Relaxed structures from a DFT study of interstitial O in amorphous InGaZnO4

They can include metastable forms and reference structures, such as a clean host or a free molecule. Learned potentials proposed many of the starting structures, and made any amorphous part.

A periodic cell (Ga24In24O97Zn24), relaxed in r2SCAN:
169
Lattice="12.9342 0 0 0 12.9342 0 0 0 12.9342" pbc="T T T"
O 1.104 1.378 0.033
O 0.463 11.288 0.109
O 12.068 3.252 0.219
O 2.001 4.374 0.232
O 11.575 8.597 0.217
In 7.732 8.739 0.23
In 10.181 11.837 0.297
O 5.325 11.224 0.409
In 10.213 4.079 0.604
O 8.243 5.23 0.792
O 8.823 2.537 0.947
Zn 3.837 3.764 0.884
O 0.961 6.922 0.919
O 10.866 6.07 0.961
Zn 7.111 3.62 1.115
O 2.666 9.541 1.099
Zn 7.056 11.419 1.242
O 10.994 0.36 1.476
Zn 2.186 1.313 1.62
Zn 12.162 1.935 1.627
O 4.599 7.508 1.581
Ga 1.584 10.975 1.559
Ga 10.767 8.895 1.843
In 4.642 9.788 1.75
O 2.764 12.394 1.804
O 9.063 8.127 1.857
In 2.497 7.613 2.013
O 6.699 9.515 1.984
Ga 8.869 6.308 2.145
Zn 12.46 6.309 2.055
O 7.955 12.761 2.134
O 10.452 10.657 2.256
O 5.657 3.946 2.357
O 3.066 2.813 2.542
In 9.398 1.343 2.68
O 10.756 3.013 2.701
O 0.459 0.988 2.791
Zn 11.957 12.247 2.896
In 5.254 5.923 2.956
O 0.443 10.903 2.995
O 5.227 0.522 3.109
O 11.831 7.988 3.075
O 3.089 5.907 3.231
O 7.243 6.551 3.218
Zn 4.915 2.442 3.308
O 0.033 4.96 3.319
Ga 3.726 12.42 3.364
Zn 7.427 8.586 3.52
In 1.911 4.181 3.63
O 9.748 5.792 3.7
O 4.163 10.652 3.665
Ga 6.938 12.906 3.712
O 2.292 8.654 3.776
O 10.41 12.899 4.129
O 7.808 1.544 4.15
In 11.274 4.219 4.306
In 0.344 9.251 4.298
In 9.63 10.904 4.363
O 7.421 11.231 4.429
Ga 0.956 1.059 4.527
O 2.752 0.39 4.691
O 9.011 8.824 4.716
Zn 7.916 5.574 4.847
In 10.691 7.501 4.83
O 1.068 2.813 5.004
Zn 2.337 6.778 5.063
Ga 3.329 9.63 5.095
O 5.413 5.941 5.153
O 6.252 8.761 5.176
O 11.491 9.818 5.166
O 5.012 2.835 5.284
O 0.489 7.337 5.316
O 5.884 0.232 5.628
O 12.824 0.096 5.656
O 2.725 4.834 5.739
O 8.137 3.94 5.822
O 11.05 2.789 5.872
O 11.043 5.641 5.948
Ga 6.327 10.585 5.852
In 7.107 2.136 6.032
Ga 4.546 4.532 5.963
O 3.536 7.979 5.982
O 1.671 10.122 6.013
In 10.774 0.626 6.16
Ga 5.279 7.544 6.184
In 4.01 1.081 6.256
O 4.478 10.56 6.305
Zn 8.06 8.423 6.437
O 7.973 6.532 6.53
O 9.981 11.486 6.47
Zn 1.033 11.923 6.627
O 6.5 12.344 6.682
Ga 9.633 3.496 6.83
In 1.415 3.469 6.929
In 12.633 6.542 7.023
O 10.866 8.027 7.024
Ga 11.135 9.955 7.016
O 8.945 1.71 7.107
O 7.345 9.943 7.365
O 2.802 12.575 7.448
O 3.237 2.531 7.616
O 5.379 4.616 7.634
Zn 9.71 6.484 7.656
Ga 1.272 9.403 7.744
O 5.815 1.699 7.852
O 12.76 10.69 7.859
Zn 8.682 11.258 7.886
O 0.645 1.819 7.99
O 0.5 4.921 7.992
O 5.637 7.615 8.015
Ga 3.781 11.06 7.952
O 9.713 4.61 8.315
O 0.713 7.804 8.303
In 6.952 5.987 8.431
O 10.983 0.477 8.492
Ga 4.816 3.101 8.498
Zn 6.173 12.927 8.7
Zn 2.171 0.996 8.758
O 2.69 9.85 8.804
O 10.248 10.214 8.761
O 8.481 7.398 8.905
Zn 9.143 1.208 9.007
O 5.214 11.281 9.032
O 8.04 12.56 9.121
In 6.155 9.304 9.18
Ga 12.299 1.59 9.265
In 11.618 11.605 9.569
Zn 0.343 4.456 9.835
O 11.747 3.195 9.924
Ga 10.044 3.975 10.053
Zn 0.137 7.557 10.107
In 9.524 8.693 10.099
O 0.071 0.095 10.214
O 4.494 3.305 10.242
O 8.932 2.561 10.293
O 7.052 5.151 10.294
O 2.976 0.729 10.416
O 7.757 9.823 10.368
O 11.222 7.538 10.497
O 1.482 3.114 10.741
O 4.899 9.439 10.942
O 0.753 9.19 10.979
In 2.811 9.203 10.981
Ga 3.152 2.411 11.113
O 0.526 5.92 11.059
In 7.898 11.756 11.073
O 5.964 12.676 11.182
Zn 5.871 4.126 11.363
O 10.01 5.066 11.536
O 11.108 10.836 11.48
Ga 4.798 11.249 11.539
O 2.967 11.214 11.599
Zn 7.985 6.03 11.735
In 1.518 12.691 11.709
O 9.256 0.152 11.82
O 3.133 7.237 11.948
O 9.093 7.679 11.971
Zn 8.477 1.889 12.052
Ga 10.788 6.894 12.189
Ga 12.523 9.855 12.214
Zn 5.45 1.178 12.309
O 6.483 7.375 12.278
O 6.66 2.637 12.379
Ga 1.72 6.046 12.41
Ga 0.779 3.142 12.456
Ga 4.819 6.856 12.689
O 3.832 2.045 12.8
O 4.886 5.04 12.807
O 8.394 10.703 12.907

A periodic cell (Ga24In24O97Zn24), relaxed in HSE06:
169
Lattice="12.9342 0 0 0 12.9342 0 0 0 12.9342" pbc="T T T"
O 1.118 1.383 0.025
O 0.484 11.28 0.112
O 12.066 3.243 0.221
O 1.985 4.389 0.226
O 11.57 8.615 0.228
In 7.741 8.72 0.26
In 10.159 11.828 0.288
O 5.311 11.198 0.469
In 10.218 4.087 0.579
O 8.256 5.234 0.794
O 8.839 2.55 0.938
Zn 3.813 3.769 0.867
O 10.883 6.061 0.944
O 0.981 6.918 0.931
Zn 7.116 3.629 1.103
O 2.684 9.536 1.14
Zn 7.068 11.391 1.259
O 10.97 0.34 1.472
Zn 2.157 1.31 1.637
Zn 12.127 1.929 1.633
O 4.593 7.491 1.601
Ga 1.591 10.966 1.566
In 4.651 9.761 1.793
O 2.747 12.397 1.826
O 9.074 8.103 1.856
Ga 10.767 8.894 1.855
In 2.5 7.611 2.029
O 6.705 9.489 2
Zn 12.466 6.302 2.054
O 7.927 12.782 2.124
Ga 8.858 6.294 2.161
O 5.65 3.955 2.347
O 10.424 10.649 2.259
O 3.044 2.825 2.541
In 9.387 1.338 2.671
O 10.738 3.001 2.713
O 0.435 0.989 2.801
Zn 11.945 12.235 2.889
In 5.246 5.912 2.968
O 0.429 10.88 2.984
O 5.219 0.527 3.119
O 11.824 7.982 3.085
O 3.083 5.902 3.238
O 7.236 6.532 3.226
Zn 4.897 2.453 3.298
O 0.024 4.943 3.325
Ga 3.728 12.418 3.363
Zn 7.431 8.561 3.535
In 1.904 4.186 3.639
O 9.746 5.788 3.707
O 4.154 10.651 3.673
Ga 6.933 12.917 3.709
O 2.286 8.652 3.785
O 7.809 1.544 4.149
O 10.396 12.886 4.132
In 11.26 4.217 4.3
In 0.341 9.245 4.298
In 9.63 10.9 4.377
O 7.423 11.245 4.429
Ga 0.952 1.067 4.526
O 2.749 0.396 4.681
O 9.021 8.824 4.718
In 10.693 7.503 4.832
Zn 7.921 5.566 4.862
O 1.097 2.811 5.014
Zn 2.345 6.779 5.071
Ga 3.322 9.627 5.101
O 5.396 5.95 5.154
O 6.258 8.759 5.181
O 11.501 9.823 5.167
O 5.013 2.847 5.279
O 0.496 7.34 5.316
O 5.879 0.245 5.636
O 12.824 0.115 5.663
O 2.726 4.831 5.741
O 8.144 3.928 5.835
Ga 6.33 10.583 5.846
O 11.043 2.782 5.851
O 11.054 5.654 5.935
In 7.115 2.138 6.022
Ga 4.544 4.538 5.965
O 3.542 7.982 5.984
O 1.669 10.12 6.017
In 10.772 0.618 6.148
In 4.004 1.098 6.222
Ga 5.281 7.552 6.189
O 4.482 10.547 6.299
Zn 8.065 8.422 6.438
O 7.949 6.53 6.541
O 9.99 11.478 6.479
Zn 1.026 11.918 6.618
O 6.472 12.352 6.647
Ga 9.64 3.468 6.83
In 1.429 3.469 6.93
In 12.641 6.545 7.009
O 10.859 8.027 7.008
Ga 11.143 9.949 7.015
O 8.957 1.687 7.091
O 7.349 9.952 7.351
O 2.809 12.582 7.421
O 3.255 2.525 7.595
O 5.364 4.638 7.638
Zn 9.709 6.446 7.629
Ga 1.269 9.408 7.748
O 5.853 1.726 7.834
O 12.761 10.692 7.859
Ga 3.776 11.069 7.932
Zn 8.698 11.235 7.912
O 0.663 1.839 8.008
O 0.516 4.928 7.968
O 5.647 7.65 8.019
O 9.757 4.578 8.305
O 0.682 7.82 8.294
In 6.931 6.019 8.445
O 10.999 0.477 8.497
Ga 4.83 3.103 8.479
Zn 6.196 12.928 8.642
Zn 2.191 0.987 8.74
O 2.689 9.863 8.797
O 10.271 10.204 8.772
O 8.515 7.355 8.902
Zn 9.152 1.198 8.998
O 5.218 11.302 8.987
O 8.041 12.558 9.126
In 6.133 9.354 9.167
Ga 12.313 1.588 9.269
In 11.621 11.607 9.569
Zn 0.376 4.459 9.817
O 11.774 3.195 9.929
Ga 10.073 3.966 10.05
Zn 0.133 7.571 10.111
In 9.515 8.673 10.081
O 0.07 0.086 10.215
O 4.497 3.27 10.22
O 8.97 2.551 10.291
O 7.019 5.178 10.293
O 7.772 9.837 10.304
O 2.95 0.722 10.418
O 11.223 7.568 10.528
O 1.491 3.123 10.754
O 4.892 9.474 10.928
O 0.568 5.933 11.03
O 0.765 9.192 10.995
In 2.814 9.221 10.971
Ga 3.148 2.401 11.104
In 7.873 11.742 11.068
O 5.954 12.639 11.239
Zn 5.842 4.129 11.349
O 10.008 5.067 11.525
O 11.133 10.871 11.493
O 2.957 11.216 11.623
Ga 4.782 11.241 11.619
Zn 7.98 6.038 11.727
In 1.507 12.692 11.711
O 9.21 0.128 11.838
Zn 8.486 1.892 12.046
O 3.14 7.261 11.953
O 9.081 7.689 11.964
Ga 10.773 6.914 12.201
Ga 12.526 9.862 12.218
Zn 5.467 1.196 12.306
O 6.476 7.391 12.306
O 6.67 2.654 12.364
Ga 1.727 6.062 12.404
Ga 0.778 3.144 12.459
Ga 4.815 6.861 12.7
O 3.842 2.058 12.781
O 4.867 5.049 12.793
O 8.378 10.679 12.895

A periodic cell (Ga24In24O97Zn24, charge -1, net moment 1 μB), relaxed in r2SCAN:
169
Lattice="12.9342 0 0 0 12.9342 0 0 0 12.9342" pbc="T T T"
In 7.615 8.81 0.014
O 1.084 1.379 0.098
O 0.428 11.293 0.127
O 12.096 3.248 0.19
O 11.551 8.575 0.223
In 10.21 11.823 0.241
O 2.014 4.413 0.381
O 5.364 11.92 0.359
In 10.251 4.076 0.632
O 8.249 5.212 0.781
O 8.854 2.529 0.906
Zn 3.892 3.755 0.881
O 1.017 7.003 0.941
O 10.885 6.074 0.953
Zn 7.119 3.585 1.06
O 2.596 9.59 1.078
In 4.595 10.057 1.249
Zn 7.103 11.526 1.266
O 11.009 0.34 1.442
O 4.633 7.426 1.501
Zn 2.294 1.289 1.599
Zn 12.239 1.867 1.555
Ga 1.511 10.997 1.624
O 8.943 8.177 1.756
Ga 10.677 8.879 1.82
O 6.563 9.638 1.766
O 2.779 12.342 1.882
Zn 12.492 6.369 2.03
In 2.598 7.66 2.027
Ga 8.807 6.357 2.112
O 10.428 10.657 2.212
O 7.92 12.863 2.217
O 5.675 3.947 2.322
O 3.12 2.785 2.573
In 9.414 1.344 2.666
O 10.794 2.984 2.651
O 0.511 0.947 2.822
In 5.269 5.929 2.926
Zn 11.974 12.29 2.922
O 11.757 7.985 3.066
O 0.391 10.886 3.054
O 5.223 0.519 3.165
O 0.069 4.953 3.237
O 3.106 5.916 3.245
O 7.227 6.631 3.205
Zn 4.974 2.438 3.31
Zn 7.338 8.736 3.356
Ga 3.754 12.369 3.455
In 1.936 4.164 3.597
O 9.729 5.798 3.644
O 4.214 10.623 3.744
O 2.247 8.669 3.775
Ga 6.933 12.915 3.856
O 10.435 12.918 4.113
O 7.869 1.549 4.229
In 11.329 4.212 4.221
In 0.304 9.175 4.316
In 9.667 10.902 4.325
O 7.487 11.135 4.332
Ga 1.05 1.026 4.559
O 9.008 8.812 4.567
In 10.637 7.446 4.826
O 2.815 0.302 4.858
Zn 7.917 5.662 4.85
O 1.102 2.795 4.991
Zn 2.315 6.734 5.04
O 5.485 5.907 5.124
O 6.2 8.815 5.096
Ga 3.298 9.624 5.132
O 11.467 9.781 5.19
O 5.199 2.8 5.274
O 0.44 7.216 5.277
O 12.835 0.092 5.647
O 2.794 4.776 5.705
Ga 6.157 10.758 5.698
O 6.066 12.734 5.683
O 11.166 2.829 5.824
O 8.261 4.064 5.852
Ga 4.609 4.481 5.916
O 11.018 5.542 5.92
O 3.529 7.927 5.925
In 10.808 0.69 6.135
In 7.301 2.229 6.076
Ga 5.275 7.541 6.102
O 1.595 9.975 6.059
In 4.383 0.927 6.209
Zn 7.949 8.553 6.185
O 10.014 11.512 6.431
O 8.013 6.665 6.541
O 4.426 10.491 6.466
Zn 0.826 11.753 6.612
Ga 9.84 3.714 6.785
In 1.548 3.376 6.926
In 12.612 6.436 7.013
O 10.819 7.98 7.012
Ga 11.088 9.902 7.031
O 9.136 1.848 7.114
O 7.295 10.128 7.183
O 3.405 2.43 7.477
O 5.386 4.623 7.606
O 6.159 1.826 7.845
Zn 9.61 6.665 7.804
Zn 8.672 11.373 7.777
O 5.644 7.558 7.926
Ga 1.313 9.331 7.857
O 12.679 10.543 7.932
O 0.59 4.846 7.958
O 2.146 11.921 7.986
O 0.856 1.757 8.092
O 4.298 12.834 8.077
Ga 3.818 10.935 8.2
O 0.608 7.739 8.303
Ga 4.91 3.054 8.425
O 9.8 4.762 8.351
In 6.933 5.939 8.389
O 11.044 0.47 8.45
Zn 2.466 0.798 8.629
O 10.132 10.244 8.737
O 2.774 9.518 8.947
Zn 6.024 0.192 8.973
Zn 9.172 1.227 8.967
O 8.28 7.614 8.989
In 6.547 9.132 8.969
O 7.946 12.61 9.013
Ga 12.397 1.551 9.25
O 5.188 10.663 9.475
In 11.583 11.598 9.555
O 11.81 3.187 9.831
Zn 0.428 4.441 9.826
Ga 10.117 3.973 10.042
Zn 0.163 7.521 10.142
O 4.587 3.191 10.177
O 7.119 5.06 10.232
In 9.591 8.779 10.197
O 8.989 2.567 10.283
O 12.854 0.098 10.359
O 2.887 0.766 10.465
O 11.212 7.499 10.456
O 7.742 9.807 10.528
O 1.603 3.234 10.841
O 5.944 12.785 10.943
In 7.866 11.813 11.01
Ga 3.237 2.401 11.128
O 0.486 5.882 11.125
O 0.787 9.112 11.078
In 2.86 9.182 11.184
Zn 5.97 3.966 11.32
O 11.076 10.712 11.433
Ga 4.821 11.307 11.38
O 10.033 5.051 11.537
O 2.964 11.268 11.466
O 9.316 0.137 11.714
Zn 8.009 5.983 11.707
In 1.481 12.71 11.703
O 3.155 7.148 11.906
Zn 8.489 1.864 12.023
O 9.103 7.668 11.964
O 6.506 7.277 12.137
O 4.84 9.529 12.068
Ga 10.794 6.86 12.17
Ga 12.532 9.82 12.242
O 6.623 2.449 12.419
Ga 0.849 3.173 12.518
Ga 1.715 6.041 12.456
Ga 4.852 6.78 12.645
Zn 5.433 0.912 12.679
O 4.948 4.949 12.706
O 3.823 2.015 12.851
O 8.363 10.789 12.89

A periodic cell (Ga24In24O97Zn24, charge -1, net moment 1 μB), relaxed in HSE06:
169
Lattice="12.9342 0 0 0 12.9342 0 0 0 12.9342" pbc="T T T"
O 1.104 1.375 0.093
In 7.66 8.792 0.057
O 0.48 11.288 0.136
O 12.095 3.235 0.203
O 11.553 8.597 0.231
In 10.189 11.824 0.235
O 5.364 11.9 0.335
O 2.008 4.414 0.355
In 10.257 4.083 0.623
O 8.266 5.213 0.792
O 8.869 2.542 0.904
Zn 3.878 3.759 0.87
O 10.921 6.063 0.927
O 1.054 6.997 0.957
Zn 7.122 3.591 1.054
O 2.639 9.601 1.126
In 4.627 10.025 1.163
Zn 7.104 11.531 1.251
O 10.988 0.326 1.443
O 4.626 7.41 1.508
Zn 2.266 1.284 1.627
Zn 12.206 1.866 1.576
Ga 1.537 11 1.644
O 8.961 8.157 1.757
Ga 10.688 8.88 1.831
O 6.563 9.635 1.763
O 2.779 12.351 1.93
Zn 12.51 6.363 2.026
Ga 8.781 6.35 2.135
In 2.611 7.67 2.05
O 10.407 10.65 2.217
O 7.904 12.873 2.214
O 5.672 3.954 2.324
O 3.097 2.801 2.576
In 9.403 1.339 2.664
O 10.774 2.98 2.672
O 0.493 0.953 2.836
In 5.26 5.92 2.929
Zn 11.966 12.278 2.915
O 0.382 10.869 3.042
O 11.76 7.981 3.074
O 5.222 0.527 3.168
O 0.058 4.943 3.25
O 3.104 5.915 3.25
O 7.208 6.63 3.208
Zn 4.952 2.445 3.308
Zn 7.324 8.735 3.369
Ga 3.768 12.369 3.485
In 1.927 4.173 3.606
O 9.712 5.797 3.652
O 2.255 8.69 3.781
O 4.246 10.654 3.848
Ga 6.926 12.914 3.857
O 10.43 12.908 4.119
O 7.872 1.533 4.24
In 11.311 4.219 4.227
In 0.313 9.173 4.316
In 9.666 10.901 4.337
O 7.495 11.143 4.339
Ga 1.047 1.044 4.566
O 9.02 8.816 4.562
In 10.64 7.457 4.82
O 2.811 0.324 4.867
Zn 7.915 5.648 4.86
O 1.102 2.808 4.996
Zn 2.335 6.73 5.047
O 5.472 5.909 5.122
O 6.208 8.81 5.1
Ga 3.305 9.623 5.155
O 11.487 9.785 5.194
O 5.191 2.802 5.276
O 0.472 7.234 5.284
O 12.84 0.117 5.665
O 2.799 4.771 5.702
Ga 6.139 10.757 5.68
O 6.036 12.727 5.669
O 11.134 2.833 5.817
O 8.241 4.041 5.867
Ga 4.609 4.481 5.918
O 11.045 5.587 5.89
O 3.539 7.923 5.926
In 10.81 0.683 6.127
In 7.284 2.212 6.07
Ga 5.281 7.542 6.103
O 1.608 9.982 6.072
In 4.375 0.938 6.211
Zn 7.958 8.551 6.178
O 10.031 11.505 6.437
O 7.985 6.656 6.541
O 4.451 10.433 6.511
Zn 0.833 11.748 6.589
Ga 9.801 3.656 6.802
In 1.548 3.39 6.921
In 12.627 6.444 6.993
O 10.801 7.993 7.002
Ga 11.106 9.904 7.033
O 9.122 1.815 7.105
O 7.306 10.128 7.169
O 3.397 2.441 7.474
O 5.384 4.626 7.606
O 6.126 1.81 7.823
Zn 9.606 6.632 7.756
Zn 8.687 11.354 7.785
O 0.605 4.867 7.942
O 5.646 7.571 7.928
Ga 1.309 9.325 7.853
O 12.7 10.562 7.932
O 2.172 11.943 8.005
O 4.247 12.802 8.028
O 0.833 1.798 8.083
Ga 3.833 10.9 8.209
O 9.815 4.736 8.334
O 0.571 7.756 8.296
Ga 4.902 3.057 8.415
In 6.91 5.954 8.399
O 11.044 0.471 8.464
Zn 2.433 0.866 8.663
O 10.171 10.243 8.751
In 6.555 9.149 8.938
O 2.763 9.51 8.946
Zn 6.002 0.167 8.953
Zn 9.165 1.211 8.969
O 8.284 7.598 8.962
O 7.939 12.6 9.003
Ga 12.393 1.561 9.249
O 5.195 10.66 9.471
In 11.599 11.606 9.56
O 11.818 3.195 9.841
Zn 0.45 4.441 9.813
Ga 10.126 3.972 10.04
Zn 0.158 7.531 10.146
O 4.572 3.191 10.163
O 7.094 5.085 10.233
In 9.58 8.747 10.156
O 12.887 0.098 10.332
O 9.007 2.563 10.276
O 2.904 0.76 10.481
O 11.212 7.515 10.474
O 7.773 9.821 10.459
O 1.595 3.215 10.842
O 5.94 12.771 10.929
In 7.854 11.801 10.992
Ga 3.232 2.402 11.131
O 0.526 5.891 11.102
O 0.792 9.106 11.099
In 2.857 9.176 11.151
Zn 5.946 3.968 11.311
Ga 4.807 11.306 11.358
O 10.024 5.053 11.53
O 11.123 10.776 11.461
O 2.957 11.257 11.453
O 9.269 0.123 11.73
Zn 8.006 5.993 11.705
In 1.489 12.71 11.702
O 3.169 7.156 11.899
O 9.105 7.68 11.948
Zn 8.49 1.873 12.021
O 4.824 9.519 12.018
Ga 10.787 6.874 12.176
O 6.519 7.293 12.191
Ga 12.546 9.838 12.257
O 6.628 2.459 12.413
Ga 1.729 6.051 12.45
Ga 0.844 3.163 12.519
Zn 5.432 0.917 12.649
Ga 4.857 6.783 12.649
O 4.948 4.958 12.706
O 3.837 2.028 12.84
O 8.352 10.772 12.871

A periodic cell (Ga24In24O97Zn24, charge -2), relaxed in r2SCAN:
169
Lattice="12.9342 0 0 0 12.9342 0 0 0 12.9342" pbc="T T T"
O 1.088 1.369 0.101
O 0.427 11.291 0.143
O 12.094 3.234 0.175
O 11.557 8.581 0.215
In 10.215 11.825 0.236
O 2.006 4.411 0.357
O 5.365 11.925 0.373
In 10.26 4.08 0.631
O 8.266 5.209 0.785
O 8.864 2.53 0.904
Zn 3.877 3.745 0.864
O 10.909 6.074 0.937
O 1.025 7.004 0.938
Zn 7.126 3.587 1.062
O 2.604 9.594 1.105
In 4.598 10.065 1.245
Zn 7.107 11.529 1.265
O 11.013 0.342 1.443
O 4.639 7.42 1.512
Zn 2.288 1.281 1.607
Zn 12.239 1.872 1.56
Ga 1.513 10.995 1.64
O 8.947 8.177 1.741
Ga 10.68 8.882 1.814
O 6.566 9.638 1.762
O 2.778 12.341 1.909
Zn 12.502 6.379 2.035
In 2.601 7.662 2.034
Ga 8.808 6.364 2.115
O 10.423 10.659 2.205
O 7.929 12.862 2.22
O 5.688 3.943 2.327
O 3.119 2.788 2.562
In 9.417 1.348 2.669
O 10.798 2.992 2.657
O 0.513 0.961 2.831
In 5.268 5.918 2.933
Zn 11.974 12.296 2.929
O 5.227 0.52 3.14
O 11.764 7.994 3.055
O 0.382 10.892 3.06
O 0.075 4.939 3.217
O 3.106 5.909 3.233
O 7.229 6.628 3.202
Zn 4.974 2.436 3.308
Zn 7.333 8.741 3.353
Ga 3.763 12.374 3.48
In 1.942 4.161 3.612
O 9.746 5.808 3.64
O 2.242 8.671 3.776
O 4.223 10.631 3.784
Ga 6.929 12.913 3.856
O 10.436 12.918 4.112
O 7.873 1.545 4.23
In 11.341 4.226 4.229
In 0.309 9.195 4.347
In 9.656 10.899 4.319
O 7.481 11.124 4.32
Ga 1.058 1.033 4.569
O 9.001 8.801 4.558
Zn 7.916 5.672 4.848
In 10.654 7.455 4.826
O 2.823 0.318 4.872
O 1.105 2.8 5.006
Zn 2.303 6.74 5.033
O 5.485 5.896 5.124
O 6.198 8.806 5.089
O 0.417 7.201 5.239
Ga 3.276 9.629 5.163
O 11.436 9.764 5.184
O 5.21 2.807 5.26
O 12.833 0.091 5.64
O 2.787 4.788 5.696
Ga 6.127 10.751 5.683
O 6.049 12.722 5.652
O 11.181 2.831 5.82
O 8.294 4.069 5.821
Ga 4.597 4.469 5.925
O 11.045 5.556 5.936
O 3.53 7.915 5.906
O 1.574 9.981 6.048
In 10.81 0.689 6.136
In 7.304 2.255 6.067
Ga 5.271 7.535 6.098
Zn 7.944 8.554 6.181
In 4.396 0.928 6.256
O 9.99 11.515 6.422
O 8.009 6.664 6.538
O 4.425 10.465 6.492
Zn 0.839 11.788 6.636
Ga 9.856 3.718 6.779
In 1.56 3.371 6.95
In 12.646 6.505 7.032
O 10.799 7.985 7.018
Ga 11.056 9.902 7.033
O 9.144 1.858 7.104
O 7.28 10.125 7.174
O 3.437 2.49 7.436
O 5.389 4.643 7.608
O 6.191 1.86 7.834
Zn 9.608 6.653 7.791
Zn 8.642 11.383 7.764
O 5.649 7.561 7.92
O 12.584 10.563 7.927
O 0.615 4.884 7.955
Ga 1.349 9.529 7.967
O 0.884 1.717 8.082
O 2.022 11.646 8.12
O 4.307 12.824 8.079
Ga 3.809 10.949 8.229
O 9.79 4.756 8.349
O 0.601 7.876 8.28
O 11.043 0.486 8.444
Ga 4.924 3.06 8.419
In 6.929 5.944 8.396
Zn 2.404 0.593 8.626
O 10.072 10.258 8.745
Zn 6.001 0.182 8.963
Zn 9.158 1.236 8.954
O 8.275 7.604 8.988
In 6.527 9.144 8.964
O 2.903 9.372 8.976
O 7.936 12.619 9.01
Ga 12.416 1.549 9.241
O 5.203 10.682 9.502
In 11.56 11.607 9.544
O 11.824 3.196 9.8
Zn 0.437 4.457 9.819
Ga 10.128 3.97 10.036
Zn 0.177 7.555 10.104
O 4.585 3.183 10.172
O 7.112 5.055 10.238
In 9.583 8.773 10.184
O 9.004 2.564 10.286
O 12.832 0.104 10.376
O 2.866 0.729 10.461
O 11.225 7.514 10.452
O 7.725 9.79 10.543
O 1.593 3.22 10.825
In 7.862 11.808 10.998
O 5.952 12.794 10.961
Ga 3.224 2.37 11.088
O 0.506 5.913 11.095
O 0.808 9.132 11.07
In 2.902 9.159 11.134
Zn 5.96 3.959 11.322
O 11.087 10.721 11.434
Ga 4.827 11.307 11.387
O 10.042 5.053 11.527
O 2.972 11.244 11.501
O 9.312 0.133 11.711
Zn 8.019 5.978 11.703
In 1.475 12.685 11.706
O 3.169 7.143 11.916
Zn 8.49 1.861 12.022
O 9.107 7.667 11.958
O 6.514 7.258 12.15
O 4.871 9.525 12.082
Ga 10.805 6.873 12.165
Ga 12.544 9.822 12.233
O 6.629 2.453 12.425
Ga 1.715 6.048 12.446
Ga 0.852 3.156 12.508
Zn 5.43 0.915 12.674
O 4.951 4.942 12.717
Ga 4.858 6.773 12.661
O 3.817 2.014 12.822
In 7.605 8.819 12.926
O 8.364 10.793 12.886
